Relaxed crystal structures

CaRhSi (Pnma), relaxed in r2SCAN:
{"group": "Pnma", "cell": {"a": 7.18, "b": 4.332, "c": 6.919}, "sites": [["Ca", "4c", 0.008, 0.25, 0.1764], ["Rh", "4c", 0.356, 0.25, 0.9258], ["Si", "4c", 0.1888, 0.25, 0.6087]]}

BaRhSi (Pnma), relaxed in r2SCAN:
{"group": "Pnma", "cell": {"a": 7.788, "b": 4.425, "c": 9.601}, "sites": [["Ba", "4c", 0.0072, 0.25, 0.199], ["Rh", "4c", 0.3819, 0.25, 0.9877], ["Si", "4c", 0.1807, 0.25, 0.5337]]}

BaRhSi (Pnma), relaxed in r2SCAN:
{"group": "Pnma", "cell": {"a": 6.038, "b": 4.427, "c": 12.125}, "sites": [["Ba", "4c", 0.3883, 0.25, 0.1438], ["Rh", "4c", 0.9012, 0.25, 0.0536], ["Si", "4c", 0.1155, 0.25, 0.8902]]}

SrRhSi (Pnma), relaxed in r2SCAN:
{"group": "Pnma", "cell": {"a": 7.47, "b": 4.596, "c": 6.924}, "sites": [["Sr", "4c", 0.0143, 0.25, 0.1689], ["Rh", "4c", 0.3612, 0.25, 0.918], ["Si", "4c", 0.18, 0.25, 0.6142]]}

MgRhSi (Pnma), relaxed in PBEsol:
{"group": "Pnma", "cell": {"a": 6.539, "b": 3.996, "c": 6.967}, "sites": [["Mg", "4c", 0.9916, 0.25, 0.1736], ["Rh", "4c", 0.345, 0.25, 0.9479], ["Si", "4c", 0.2054, 0.25, 0.6271]]}
